Relaxed structures: F-43m ErAuSn(110) on P-4m2 AlInP2(112) [zincblende (110)]

3 cells of ErAuSn(110) on 2 of AlInP2(112), with [1-1-2] along [11-1]; the film is strained by −1.0% and −1.3% in the plane and +1.1% along its normal. The learned potential PET-MAD placed the film on the substrate, for up to three pairs of terminations. DFT then relaxed up to 6 Å on each side of the interface, with the rest of the substrate held and the rest of the film rigid, and the same atoms of each slab alone.

The interface (18 Al, 30 Au, 30 Er, 18 In, 36 P and 30 Sn atoms), relaxed in r2SCAN+rVV10:
162
Lattice="0 8.0216 0 -11.3126 0 0 0 0 53.76" pbc="T T F"
P -7.132 5.844 6.77
P -1.476 5.844 6.77
P -7.332 2.04 6.932
P -1.676 2.04 6.932
In -6.048 7.989 7.449
In -0.392 7.989 7.449
Al -6.079 3.911 7.495
Al -0.423 3.911 7.495
In -8.487 5.938 8.945
In -2.831 5.938 8.945
Al -8.498 1.945 8.993
Al -2.841 1.945 8.993
P -9.918 3.85 8.971
P -4.262 3.85 8.971
P -9.89 0.022 9.163
P -4.234 0.022 9.163
P -7.088 1.855 10.946
P -1.431 1.855 10.946
In -5.681 3.963 11.088
In -0.025 3.963 11.088
P -7.113 6.053 11.116
P -1.456 6.053 11.116
Al -5.671 7.956 11.08
Al -0.015 7.956 11.08
P -9.899 7.875 12.97
P -4.242 7.875 12.97
In -8.485 1.949 13.06
In -2.828 1.949 13.06
Al -8.485 5.96 13.06
Al -2.828 5.96 13.06
P -9.899 4.045 13.15
P -4.242 4.045 13.15
P -7.07 5.881 14.976
P -1.414 5.881 14.976
Al -5.656 3.966 15.066
Al 0 3.966 15.066
In -5.656 7.977 15.066
In 0 7.977 15.066
P -7.07 2.051 15.156
P -1.414 2.051 15.156
P -9.899 3.887 16.981
P -4.242 3.887 16.981
Al -8.485 1.972 17.071
Al -2.828 1.972 17.071
In -8.485 5.983 17.071
In -2.828 5.983 17.071
P -9.899 0.057 17.161
P -4.242 0.057 17.161
P -7.181 1.845 19.045
P -1.371 1.888 18.998
In -5.725 3.896 19.027
Al -5.663 0.015 19.062
In -11.292 4.008 19.088
P -7.003 6.083 19.149
Al -11.306 7.966 19.084
P -1.444 6.071 19.178
P -4.239 7.959 20.946
Al -3.028 5.906 20.974
P -9.906 7.811 21.047
P -4.323 3.927 21.092
P -9.757 4.215 21.134
Al -8.282 6.065 21.139
In -8.618 1.969 21.179
In -2.706 1.967 21.159
Al -0.006 4.302 22.867
In -0.283 7.558 22.947
P -1.955 5.655 22.987
P -0.947 2.103 23.059
Al -5.549 3.859 23.122
In -5.396 0.132 23.18
P -6.934 5.971 23.155
P -7.219 1.997 23.325
Er -9.053 0.604 25.222
Er -1.832 3.573 25.165
Sn -10.816 5.752 25.3
Sn -3.568 0.67 25.432
Au -0.722 0.722 25.392
Au -4.545 3.293 25.404
Au -8.118 5.941 25.425
Er -5.257 5.98 25.402
Sn -7.281 3.31 25.638
Au -8.279 1.829 27.729
Sn -11.072 1.938 27.679
Au -0.708 4.59 27.707
Sn -7.26 7.234 27.738
Er -1.599 7.294 27.668
Er -5.4 1.887 27.794
Er -9.174 4.586 27.776
Sn -3.527 4.581 27.762
Au -4.425 7.261 27.784
Er -9.163 0.582 30.092
Sn -3.522 0.561 30.092
Au -0.692 0.566 30.093
Sn -7.293 3.235 30.092
Au -4.463 3.24 30.093
Er -1.621 3.256 30.092
Sn -11.063 5.908 30.092
Au -8.234 5.913 30.093
Er -5.392 5.93 30.092
Sn -11.063 1.898 32.457
Au -8.234 1.903 32.458
Er -5.392 1.919 32.458
Er -9.163 4.593 32.458
Sn -3.522 4.571 32.457
Au -0.692 4.576 32.458
Sn -7.293 7.245 32.457
Au -4.463 7.25 32.458
Er -1.621 7.266 32.458
Er -9.163 0.582 34.823
Sn -3.522 0.561 34.823
Au -0.692 0.566 34.824
Sn -7.293 3.235 34.823
Au -4.463 3.24 34.824
Er -1.621 3.256 34.823
Sn -11.063 5.908 34.823
Au -8.234 5.913 34.824
Er -5.392 5.93 34.823
Sn -11.063 1.898 37.188
Au -8.234 1.903 37.189
Er -5.392 1.919 37.189
Er -9.163 4.593 37.189
Sn -3.522 4.571 37.188
Au -0.692 4.576 37.189
Sn -7.293 7.245 37.188
Au -4.463 7.25 37.189
Er -1.621 7.266 37.189
Er -9.163 0.582 39.554
Sn -3.522 0.561 39.554
Au -0.692 0.566 39.555
Sn -7.293 3.235 39.554
Au -4.463 3.24 39.555
Er -1.621 3.256 39.554
Sn -11.063 5.908 39.554
Au -8.234 5.913 39.555
Er -5.392 5.93 39.554
Sn -11.063 1.898 41.919
Au -8.234 1.903 41.92
Er -5.392 1.919 41.92
Er -9.163 4.593 41.92
Sn -3.522 4.571 41.919
Au -0.692 4.576 41.92
Sn -7.293 7.245 41.919
Au -4.463 7.25 41.92
Er -1.621 7.266 41.92
Er -9.145 0.607 44.343
Sn -3.507 0.584 44.328
Au -0.677 0.587 44.312
Sn -7.278 3.258 44.328
Au -4.448 3.26 44.312
Er -1.603 3.281 44.343
Sn -11.049 5.932 44.328
Au -8.219 5.934 44.312
Er -5.374 5.955 44.343
Au -8.312 1.79 46.729
Er -5.385 1.933 46.695
Au -0.77 4.464 46.729
Er -9.155 4.607 46.695
Au -4.541 7.138 46.729
Er -1.614 7.281 46.695
Sn -11.102 1.848 46.909
Sn -3.56 4.521 46.909
Sn -7.331 7.195 46.909

The strained slab of F-43m ErAuSn(110) alone (30 Au, 30 Er and 30 Sn atoms), relaxed in r2SCAN+rVV10:
90
Lattice="0 8.0216 0 -11.3126 0 0 0 0 35.84" pbc="T T F"
Sn -3.574 0.466 7.076
Sn -7.344 3.14 7.076
Sn -11.115 5.814 7.076
Er -9.176 0.537 7.329
Er -1.634 3.211 7.329
Er -5.405 5.885 7.329
Au -0.744 0.464 7.38
Au -4.515 3.138 7.38
Au -8.286 5.812 7.38
Sn -11.045 1.899 9.633
Au -8.231 1.88 9.646
Er -5.381 1.902 9.643
Er -9.152 4.575 9.643
Sn -3.503 4.573 9.633
Au -0.69 4.553 9.646
Sn -7.274 7.247 9.633
Au -4.46 7.227 9.646
Er -1.61 7.249 9.643
Sn -3.513 0.549 12.006
Er -9.155 0.57 12.007
Au -0.684 0.554 12.007
Sn -7.284 3.223 12.006
Au -4.455 3.228 12.007
Er -1.613 3.244 12.007
Sn -11.055 5.896 12.006
Au -8.226 5.901 12.007
Er -5.384 5.918 12.007
Sn -11.055 1.886 14.372
Au -8.226 1.891 14.373
Er -5.384 1.907 14.372
Er -9.155 4.581 14.372
Sn -3.513 4.559 14.372
Au -0.684 4.564 14.373
Sn -7.284 7.233 14.372
Au -4.455 7.238 14.373
Er -1.613 7.255 14.372
Sn -3.513 0.549 16.737
Er -9.155 0.57 16.738
Au -0.684 0.554 16.738
Sn -7.284 3.223 16.737
Au -4.455 3.228 16.738
Er -1.613 3.244 16.738
Sn -11.055 5.896 16.737
Au -8.226 5.901 16.738
Er -5.384 5.918 16.738
Sn -11.055 1.886 19.103
Au -8.226 1.891 19.104
Er -5.384 1.907 19.103
Er -9.155 4.581 19.103
Sn -3.513 4.559 19.103
Au -0.684 4.564 19.104
Sn -7.284 7.233 19.103
Au -4.455 7.238 19.104
Er -1.613 7.255 19.103
Sn -3.513 0.549 21.468
Er -9.155 0.57 21.469
Au -0.684 0.554 21.469
Sn -7.284 3.223 21.468
Au -4.455 3.228 21.469
Er -1.613 3.244 21.469
Sn -11.055 5.896 21.468
Au -8.226 5.901 21.469
Er -5.384 5.918 21.469
Sn -11.055 1.886 23.834
Au -8.226 1.891 23.835
Er -5.384 1.907 23.834
Er -9.155 4.581 23.834
Sn -3.513 4.559 23.834
Au -0.684 4.564 23.835
Sn -7.284 7.233 23.834
Au -4.455 7.238 23.835
Er -1.613 7.255 23.834
Sn -3.499 0.572 26.243
Au -0.669 0.575 26.227
Sn -7.27 3.246 26.243
Au -4.44 3.248 26.227
Sn -11.04 5.92 26.243
Au -8.211 5.922 26.227
Er -9.137 0.595 26.258
Er -1.595 3.269 26.258
Er -5.366 5.943 26.258
Au -8.304 1.778 28.643
Er -5.376 1.921 28.61
Au -0.762 4.452 28.643
Er -9.147 4.595 28.61
Au -4.533 7.126 28.643
Er -1.605 7.269 28.61
Sn -11.094 1.836 28.823
Sn -3.552 4.51 28.823
Sn -7.323 7.183 28.823
